Relaxed structures: Hg0.3125Zn0.6875Se0.375Te0.625/Hg0.125Zn0.375Mg0.5S0.125Te0.875 on CdS0.5Te0.5(001)

Each layer is strained to the substrate's lattice, and an alloy is one quasirandom cell.

Bulk Hg0.3125Zn0.6875Se0.375Te0.625, strained in its (001) plane (5 Hg, 6 Se, 10 Te and 11 Zn atoms), relaxed in r2SCAN+rVV10:
32
Lattice="8.761 0 0 0 8.761 0 0 0 11.8037" pbc="T T T"
Zn 4.315 0.116 0.782
Zn 4.308 4.269 0.791
Zn 0.104 0.01 0.851
Zn 0.087 4.37 0.888
Se 2.231 0.148 2.129
Te 6.557 0.02 2.198
Se 2.234 4.232 2.168
Te 6.531 4.366 2.253
Zn 2.217 2.166 3.584
Hg 2.278 6.586 3.555
Zn 6.434 6.601 3.631
Zn 6.566 2.167 3.717
Se 0.036 2.159 4.876
Se 4.368 2.069 4.97
Te 8.656 6.579 5.003
Se 4.485 6.689 5.085
Zn 4.421 0.03 6.408
Hg 8.707 4.235 6.535
Hg 4.441 4.327 6.454
Hg 8.709 0.115 6.634
Te 2.345 8.679 8.037
Te 2.219 4.477 8.127
Te 6.407 0.049 8.208
Te 6.544 4.35 8.308
Hg 2.266 2.169 9.673
Zn 2.219 6.602 9.65
Zn 6.548 6.604 9.716
Zn 6.429 2.174 9.798
Te 8.679 2.189 11.207
Te 0.044 6.579 11.164
Te 4.343 6.573 11.206
Se 4.448 2.195 11.252

Bulk Hg0.125Zn0.375Mg0.5S0.125Te0.875, strained in its (001) plane (2 Hg, 8 Mg, 2 S, 14 Te and 6 Zn atoms), relaxed in r2SCAN+rVV10:
32
Lattice="8.761 0 0 0 8.761 0 0 0 12.5367" pbc="T T T"
Mg 4.382 4.574 0.706
Zn 8.754 4.396 0.902
Zn 4.52 8.652 0.892
Hg 8.678 8.758 0.93
S 6.419 0.034 2.334
Te 6.597 4.314 2.366
Te 2.151 4.383 2.388
Te 2.314 8.712 2.398
Zn 6.532 1.985 3.694
Mg 6.567 6.766 3.725
Zn 2.177 2.157 3.856
Zn 2.174 6.554 3.906
Te 8.709 2.066 5.318
Te 4.402 2.179 5.273
Te 0.019 6.633 5.394
Te 4.351 6.569 5.354
Mg 4.378 0.024 6.973
Mg 4.381 4.355 6.973
Mg 8.755 4.355 6.978
Zn 0.022 8.735 6.968
Te 2.13 8.688 8.562
Te 6.646 8.713 8.551
Te 6.546 4.446 8.655
Te 2.211 4.49 8.664
Hg 2.207 2.157 10.244
Mg 6.568 2.164 10.164
Mg 6.379 6.626 10.381
Mg 2.404 6.653 10.449
Te 8.742 6.477 11.844
Te 4.453 2.086 11.929
Te 8.705 2.29 11.887
S 4.424 6.709 11.93

A superlattice of the two layers (9 Hg, 10 Mg, 3 S, 11 Se, 34 Te and 29 Zn atoms), relaxed in r2SCAN:
96
Lattice="8.761 0 0 0 8.761 0 0 0 36.5177" pbc="T T T"
Zn 0.113 0.04 0.674
Zn 4.259 0.047 0.668
Zn 0.066 4.292 0.666
Zn 4.295 4.294 0.672
Se 2.195 0.139 2.05
Se 2.196 4.2 2.039
Te 6.554 0.023 2.065
Te 6.539 4.326 2.126
Zn 2.205 2.161 3.507
Hg 2.241 6.555 3.475
Zn 6.444 6.585 3.51
Zn 6.558 2.144 3.64
Se 0.023 2.151 4.843
Se 4.362 2.063 4.928
Te 8.633 6.56 4.962
Se 4.484 6.669 4.996
Zn 4.418 0.005 6.37
Hg 4.438 4.328 6.441
Hg 8.704 4.227 6.528
Hg 8.711 0.094 6.611
Te 2.345 8.674 8.047
Te 6.404 0.041 8.214
Te 2.217 4.468 8.154
Te 6.538 4.342 8.334
Hg 2.267 2.159 9.725
Zn 2.22 6.604 9.692
Zn 6.429 2.163 9.846
Zn 6.544 6.603 9.754
Te 0.043 6.59 11.236
Se 4.452 2.179 11.338
Te 8.679 2.182 11.294
Te 4.344 6.583 11.279
Zn 4.333 0.109 12.718
Zn 4.306 4.273 12.68
Zn 0.095 0.005 12.779
Zn 0.092 4.383 12.779
Se 2.229 0.148 14.076
Se 2.239 4.249 14.095
Te 6.572 0.013 14.187
Te 6.528 4.385 14.168
Zn 2.219 2.172 15.545
Hg 2.28 6.607 15.528
Zn 6.431 6.582 15.641
Zn 6.566 2.201 15.673
Se 4.367 2.106 16.948
Se 0.04 2.29 16.878
Te 8.669 6.47 17.037
Se 4.486 6.692 17.138
Mg 4.389 4.343 18.296
Zn 0.028 4.208 18.436
Zn 4.527 0.101 18.47
Hg 8.73 0.124 18.489
S 6.45 0.14 19.902
Te 6.633 4.264 19.929
Te 2.328 0.029 20.008
Te 2.155 4.347 19.986
Mg 6.579 6.793 21.218
Zn 6.553 2.018 21.364
Zn 2.176 2.184 21.539
Zn 2.178 6.569 21.47
Te 4.38 6.57 22.914
Te 8.715 2.094 23.013
Te 4.414 2.18 22.952
Te 0.007 6.647 22.975
Mg 4.397 4.39 24.613
Mg 8.749 4.403 24.648
Zn 0.019 8.723 24.618
Mg 4.381 8.744 24.616
Te 2.134 8.673 26.233
Te 6.641 8.709 26.228
Te 2.223 4.5 26.328
Te 6.543 4.457 26.337
Hg 2.194 2.159 27.926
Mg 6.562 2.168 27.857
Mg 2.386 6.646 28.15
Mg 6.381 6.63 28.083
Te 4.449 2.082 29.634
Te 8.696 2.294 29.611
Te 8.733 6.483 29.571
S 4.42 6.71 29.626
Mg 4.401 4.581 30.944
Hg 8.678 0.001 31.219
Zn 8.746 4.405 31.19
Zn 4.526 8.648 31.163
Te 2.178 4.402 32.641
S 6.411 0.021 32.661
Te 6.576 4.351 32.662
Te 2.322 8.698 32.699
Zn 6.507 2.014 34
Zn 2.199 2.184 34.111
Mg 6.548 6.767 34.109
Zn 2.189 6.531 34.227
Te 8.731 2.138 35.562
Te 4.372 2.165 35.604
Te 0.055 6.567 35.762
Te 4.308 6.554 35.782
